Relaxed structures: Fm-3m Ca(111) on P63/mmc CaIn2P2(0001)

7 cells of Ca(111) on 7 of CaIn2P2(0001), with [1-32] along [5-4-10]; the film is strained by +2.7% and +2.7% in the plane and −0.8% along its normal. The learned potential PET-MAD placed the film on the substrate, for up to three pairs of terminations. DFT then relaxed up to 6 Å on each side of the interface, with the rest of the substrate held and the rest of the film rigid, and the same atoms of each slab alone.

The interface (Ca49In42P42), relaxed in r2SCAN+rVV10:
133
Lattice="-2.0178 10.4848 0 -8.0712 -6.9899 0 0 0 50.4" pbc="T T F"
In -8.072 -2.331 7.568
In -4.036 -2.331 7.568
In -6.054 1.164 7.568
In -2.018 1.164 7.568
In -8.072 4.659 7.568
In -4.036 4.659 7.568
In -2.018 8.154 7.568
P -8.07 -4.658 8.825
P -6.053 -1.163 8.825
P -2.017 -1.163 8.825
P -8.07 2.332 8.825
P -4.035 2.332 8.825
P -6.053 5.827 8.825
P -2.017 5.827 8.825
Ca -8.069 -6.987 10.553
Ca -6.052 -3.492 10.553
Ca -8.069 0.003 10.553
Ca -4.034 0.003 10.553
Ca -6.052 3.498 10.553
Ca -2.016 3.498 10.553
Ca -4.034 6.993 10.553
P -8.071 -2.33 12.37
P -4.036 -2.33 12.37
P -6.053 1.165 12.37
P -2.018 1.165 12.37
P -8.071 4.66 12.37
P -4.036 4.66 12.37
P -2.018 8.155 12.37
In -8.071 -4.66 13.547
In -6.053 -1.165 13.547
In -2.018 -1.165 13.547
In -8.071 2.33 13.547
In -4.036 2.33 13.547
In -6.053 5.825 13.547
In -2.018 5.825 13.547
In -8.071 -4.66 16.326
In -6.053 -1.165 16.326
In -2.018 -1.165 16.326
In -8.071 2.33 16.326
In -4.036 2.33 16.326
In -6.053 5.825 16.326
In -2.018 5.825 16.326
P -8.071 -2.33 17.503
P -4.036 -2.33 17.503
P -6.053 1.165 17.503
P -2.018 1.165 17.503
P -8.071 4.66 17.503
P -4.036 4.66 17.503
P -2.018 8.155 17.503
Ca -6.053 -3.495 19.292
Ca -8.071 0 19.292
Ca -4.036 0 19.292
Ca 0 0 19.292
Ca -6.053 3.495 19.292
Ca -2.018 3.495 19.292
Ca -4.036 6.99 19.292
P -8.071 -4.66 21.081
P -6.053 -1.165 21.081
P -2.018 -1.165 21.081
P -8.071 2.33 21.081
P -4.036 2.33 21.081
P -6.053 5.825 21.081
P -2.018 5.825 21.081
In -8.071 -2.33 22.258
In -4.036 -2.33 22.258
In -6.053 1.165 22.258
In -2.018 1.165 22.258
In -8.071 4.66 22.258
In -4.036 4.66 22.258
In -2.018 8.155 22.258
In -8.071 -2.33 25.037
In -4.036 -2.33 25.037
In -6.053 1.165 25.037
In -2.018 1.165 25.037
In -8.071 4.66 25.037
In -4.036 4.66 25.037
In -2.018 8.155 25.037
P -8.071 -4.66 26.214
P -6.053 -1.165 26.214
P -2.018 -1.165 26.214
P -8.071 2.33 26.214
P -4.036 2.33 26.214
P -6.053 5.825 26.214
P -2.018 5.825 26.214
Ca -6.062 -3.494 27.997
Ca -8.068 0.002 28.006
Ca -4.036 -0.006 27.997
Ca 0 0 27.981
Ca -6.054 3.489 27.99
Ca -2.017 3.493 27.99
Ca -4.035 6.993 27.987
P -4.038 -2.355 29.779
P -8.098 -2.33 29.802
P -6.03 1.166 29.804
P -2.011 1.154 29.753
P -8.079 4.653 29.752
P -4.037 4.664 29.753
P -2.021 8.179 29.767
In -8.075 -4.687 30.989
In -6.053 -1.189 30.97
In -2.037 -1.165 30.989
In -8.061 2.339 30.982
In -3.976 2.356 30.979
In -6.066 5.779 30.975
In -2.065 5.873 30.976
Ca -4.076 -2.418 33.229
Ca -8.153 -2.296 33.17
Ca -5.962 1.145 33.163
Ca -2.001 1.135 33.296
Ca -8.084 4.647 33.294
Ca -4.032 4.682 33.288
Ca -2.003 8.241 33.263
Ca -7.965 -6.702 36.612
Ca -3.571 -1.084 36.625
Ca -3.075 2.8 36.599
Ca -6.174 5.34 36.587
Ca -2.47 6.675 36.606
Ca -7.248 -2.745 36.655
Ca -6.917 1.327 36.652
Ca -6.479 -4.866 39.836
Ca -5.902 -0.872 39.836
Ca -2.155 0.626 39.836
Ca -9.073 1.624 39.836
Ca -5.326 3.122 39.836
Ca -1.579 4.62 39.836
Ca -4.749 7.116 39.836
Ca -5.045 -3.035 42.945
Ca -8.215 -0.539 42.945
Ca -4.468 0.959 42.945
Ca -0.721 2.457 42.945
Ca -7.639 3.456 42.945
Ca -3.891 4.953 42.945
Ca -3.315 8.947 42.945

The strained slab of Fm-3m Ca(111) alone (Ca28), relaxed in r2SCAN+rVV10:
28
Lattice="-2.0178 10.4848 0 -8.0712 -6.9899 0 0 0 22.4" pbc="T T F"
Ca -5.069 -3.023 6.519
Ca -8.239 -0.527 6.518
Ca -4.491 0.971 6.519
Ca -0.746 2.468 6.516
Ca -7.662 3.467 6.521
Ca -3.916 4.966 6.52
Ca -3.34 8.961 6.519
Ca -7.949 -6.688 9.609
Ca -7.371 -2.696 9.608
Ca -3.623 -1.197 9.608
Ca -6.794 1.299 9.608
Ca -3.048 2.798 9.608
Ca -6.218 5.295 9.608
Ca -2.47 6.792 9.608
Ca -6.505 -4.87 12.775
Ca -5.928 -0.876 12.775
Ca -2.181 0.622 12.775
Ca -9.099 1.621 12.775
Ca -5.352 3.119 12.775
Ca -1.605 4.616 12.775
Ca -4.775 7.113 12.775
Ca -5.07 -3.039 15.884
Ca -8.241 -0.542 15.884
Ca -4.494 0.956 15.884
Ca -0.747 2.453 15.884
Ca -7.665 3.452 15.884
Ca -3.917 4.95 15.884
Ca -3.341 8.944 15.884
